Relaxed surfaces of Ta2Ni3Ru3 (P-6m2)

Miller indices refer to the conventional cell with roughly a = 5.3 Å, c = 4.3 Å. A slab's termination, or an adsorbate's site, needn't be the most stable one. Unless it was free, the lattice is the bulk crystal's, which may come from another functional.

A (0001) slab (6 Ni, 6 Ru and 4 Ta atoms), relaxed in RPBE with the first 8 atoms held:
16
Lattice="5.4736 0 0 -2.7368 4.7403 0 0 0 21.3683" pbc="T T F"
Ni 1.449 0.837 6.228
Ni 4.025 0.837 6.228
Ni 2.737 3.067 6.228
Ta 0 3.16 6.4
Ru 0 1.519 8.356
Ta 2.737 1.58 8.356
Ru -1.421 3.981 8.356
Ru 1.421 3.981 8.356
Ni 1.298 0.749 10.535
Ni 4.176 0.749 10.535
Ta 0 3.16 10.523
Ni 2.737 3.241 10.535
Ta 2.737 1.58 12.488
Ru 0 1.564 12.654
Ru -1.382 3.958 12.654
Ru 1.382 3.958 12.654

A (0001) slab (6 Ni, 6 Ru and 4 Ta atoms), relaxed in RPBE with the first 8 atoms held:
16
Lattice="5.4736 0 0 -2.7368 4.7403 0 0 0 21.3683" pbc="T T F"
Ru 0 1.561 6.235
Ru -1.385 3.96 6.235
Ru 1.385 3.96 6.235
Ta 2.737 1.58 6.364
Ni 1.341 0.774 8.356
Ni 4.132 0.774 8.356
Ta 0 3.16 8.356
Ni 2.737 3.191 8.356
Ru 0 1.525 10.528
Ru -1.416 3.978 10.528
Ru 1.416 3.978 10.528
Ta 2.737 1.58 10.553
Ta 0 3.16 12.484
Ni 1.446 0.835 12.662
Ni 4.028 0.835 12.662
Ni 2.737 3.071 12.662

A (0001) slab with CO added as an adsorbate (1 C, 6 Ni, 1 O, 6 Ru and 4 Ta atoms), relaxed in RPBE with the first 8 atoms held:
18
Lattice="5.4736 0 0 -2.7368 4.7403 0 0 0 21.3683" pbc="T T F"
Ni 1.449 0.837 6.228
Ni 4.025 0.837 6.228
Ni 2.737 3.067 6.228
Ta 0 3.16 6.4
Ru 0 1.519 8.356
Ta 2.737 1.58 8.356
Ru -1.421 3.981 8.356
Ru 1.421 3.981 8.356
Ni 1.313 0.757 10.518
Ni 4.156 0.757 10.519
Ta -0.002 3.159 10.53
Ni 2.735 3.22 10.519
Ta 2.733 1.576 12.461
Ru -0.004 1.547 12.667
Ru -1.398 3.961 12.669
Ru 1.389 3.96 12.671
C -0.007 3.154 14.058
O -0.007 3.151 15.259

A (0001) slab with CO added as an adsorbate (1 C, 6 Ni, 1 O, 6 Ru and 4 Ta atoms), relaxed in RPBE with the first 8 atoms held:
18
Lattice="5.4736 0 0 -2.7368 4.7403 0 0 0 21.3683" pbc="T T F"
Ni 1.449 0.837 6.228
Ni 4.025 0.837 6.228
Ni 2.737 3.067 6.228
Ta 0 3.16 6.4
Ru 0 1.519 8.356
Ta 2.737 1.58 8.356
Ru -1.421 3.981 8.356
Ru 1.421 3.981 8.356
Ni 1.326 0.726 10.538
Ni 4.16 0.759 10.532
Ta 0.04 3.137 10.526
Ni 2.773 3.233 10.539
Ta 2.723 1.595 12.493
Ru 0.003 1.56 12.616
Ru 1.387 3.957 12.614
Ru -1.375 3.959 12.907
C -1.013 3.776 14.745
O -0.814 3.68 15.89
